Relaxed crystal structures

RbGaH2 (Pnma), relaxed in PBE:
{"group": "Pnma", "cell": {"a": 7.555, "b": 4.534, "c": 9.657}, "sites": [["Rb", "4c", 0.1243, 0.25, 0.175], ["Ga", "4c", 0.0629, 0.25, 0.5334], ["H", "4c", 0.0998, 0.25, 0.7036], ["H", "4c", 0.2761, 0.25, 0.4826]]}

RbGaTe2 (I4/mcm), relaxed in PBE:
{"group": "I4/mcm", "cell": {"a": 8.971, "c": 7.159}, "sites": [["Rb", "4a", 0, 0, 0.25], ["Ga", "4b", 0, 0.5, 0.25], ["Te", "8h", 0.1582, 0.6582, 0]]}
